Relaxed structures: Sr2CN2F2

In Sr2CN2F2, one F atom in 8 was replaced by O, S or Cl. All runs used one cell of 28 atoms, in which the atoms and the lattice relaxed.

O substituting for F in Sr2CN2F2 (P-3m1), 1 in 8, spin-polarized, relaxed in r2SCAN:
{"group": "P3m1", "cell": {"a": 8.067, "c": 8.434}, "sites": [["C", "1b", "1/3", "2/3", 0.9953], ["C", "3d", 0.3351, 0.1675, 0.0038], ["F", "1c", "2/3", "1/3", 0.3994], ["F", "3d", 0.172, 0.344, 0.3982], ["F", "3d", 0.5017, 0.0033, 0.5947], ["N", "1b", "1/3", "2/3", 0.1412], ["N", "1b", "1/3", "2/3", 0.8497], ["N", "3d", 0.3306, 0.1653, 0.1496], ["N", "3d", 0.3407, 0.1703, 0.8582], ["O", "1a", 0, 0, 0.6014], ["Sr", "1a", 0, 0, 0.3162], ["Sr", "1c", "2/3", "1/3", 0.699], ["Sr", "3d", 0.0005, 0.5002, 0.2979], ["Sr", "3d", 0.1623, 0.3245, 0.6969]]}

O substituting for F in Sr2CN2F2 (P-3m1), 1 in 8, spin-polarized, relaxed in PBEsol:
{"group": "P3m1", "cell": {"a": 8.013, "c": 8.386}, "sites": [["C", "1b", "1/3", "2/3", 0.9955], ["C", "3d", 0.335, 0.1675, 0.0036], ["F", "1c", "2/3", "1/3", 0.3996], ["F", "3d", 0.1718, 0.3435, 0.3981], ["F", "3d", 0.5017, 0.0033, 0.595], ["N", "1b", "1/3", "2/3", 0.143], ["N", "1b", "1/3", "2/3", 0.8485], ["N", "3d", 0.3309, 0.1655, 0.1509], ["N", "3d", 0.3402, 0.1701, 0.8565], ["O", "1a", 0, 0, 0.6012], ["Sr", "1a", 0, 0, 0.3161], ["Sr", "1c", "2/3", "1/3", 0.6993], ["Sr", "3d", 0.0001, 0.5, 0.2985], ["Sr", "3d", 0.1619, 0.3238, 0.6964]]}

S substituting for F in Sr2CN2F2 (P-3m1), 1 in 8, spin-polarized, relaxed in r2SCAN:
{"group": "P3m1", "cell": {"a": 8.219, "c": 8.508}, "sites": [["C", "1b", "1/3", "2/3", 0.0106], ["C", "3d", 0.3411, 0.1706, 0.9996], ["F", "1c", "2/3", "1/3", 0.4038], ["F", "3d", 0.0036, 0.5018, 0.5987], ["F", "3d", 0.1736, 0.3472, 0.3918], ["N", "1b", "1/3", "2/3", 0.1542], ["N", "1b", "1/3", "2/3", 0.8655], ["N", "3d", 0.3373, 0.1687, 0.1444], ["N", "3d", 0.3444, 0.1722, 0.8549], ["S", "1a", 0, 0, 0.5967], ["Sr", "1a", 0, 0, 0.27], ["Sr", "1c", "2/3", "1/3", 0.6968], ["Sr", "3d", 0.0009, 0.5005, 0.3009], ["Sr", "3d", 0.1785, 0.357, 0.7104]]}

S substituting for F in Sr2CN2F2 (P-3m1), 1 in 8, spin-polarized, relaxed in PBEsol:
{"group": "P3m1", "cell": {"a": 8.138, "c": 8.516}, "sites": [["C", "1b", "1/3", "2/3", 0.0091], ["C", "3d", 0.3442, 0.1721, 0.9998], ["F", "1c", "2/3", "1/3", 0.4052], ["F", "3d", 0.005, 0.5025, 0.6], ["F", "3d", 0.1744, 0.3488, 0.3896], ["N", "1b", "1/3", "2/3", 0.1531], ["N", "1b", "1/3", "2/3", 0.8634], ["N", "3d", 0.3396, 0.1698, 0.1451], ["N", "3d", 0.3481, 0.1741, 0.8547], ["S", "1a", 0, 0, 0.5903], ["Sr", "1a", 0, 0, 0.2694], ["Sr", "1c", "2/3", "1/3", 0.6964], ["Sr", "3d", 0.0003, 0.5001, 0.3031], ["Sr", "3d", 0.1764, 0.3527, 0.7121]]}

Cl substituting for F in Sr2CN2F2 (P-3m1), 1 in 8, relaxed in r2SCAN:
{"group": "P3m1", "cell": {"a": 8.174, "c": 8.495}, "sites": [["C", "1b", "1/3", "2/3", 0.009], ["C", "3d", 0.3409, 0.1705, 0.9986], ["Cl", "1a", 0, 0, 0.5796], ["F", "1c", "2/3", "1/3", 0.4093], ["F", "3d", 0.0038, 0.5019, 0.6018], ["F", "3d", 0.1728, 0.3456, 0.3958], ["N", "1b", "1/3", "2/3", 0.1528], ["N", "1b", "1/3", "2/3", 0.8635], ["N", "3d", 0.3378, 0.1689, 0.8536], ["N", "3d", 0.3417, 0.1709, 0.1437], ["Sr", "1a", 0, 0, 0.2557], ["Sr", "1c", "2/3", "1/3", 0.703], ["Sr", "3d", 0.1761, 0.3522, 0.7137], ["Sr", "3d", 0.5002, 0.0004, 0.3018]]}

Cl substituting for F in Sr2CN2F2 (P-3m1), 1 in 8, relaxed in PBEsol:
{"group": "P3m1", "cell": {"a": 8.111, "c": 8.456}, "sites": [["C", "1b", "1/3", "2/3", 0.0095], ["C", "3d", 0.3408, 0.1704, 0.9983], ["Cl", "1a", 0, 0, 0.5802], ["F", "1c", "2/3", "1/3", 0.4093], ["F", "3d", 0.0044, 0.5022, 0.6019], ["F", "3d", 0.1722, 0.3443, 0.3952], ["N", "1b", "1/3", "2/3", 0.1546], ["N", "1b", "1/3", "2/3", 0.8627], ["N", "3d", 0.3379, 0.169, 0.852], ["N", "3d", 0.3414, 0.1707, 0.1447], ["Sr", "1a", 0, 0, 0.2572], ["Sr", "1c", "2/3", "1/3", 0.7026], ["Sr", "3d", 0.1759, 0.3518, 0.7138], ["Sr", "3d", 0.5001, 0.0002, 0.302]]}
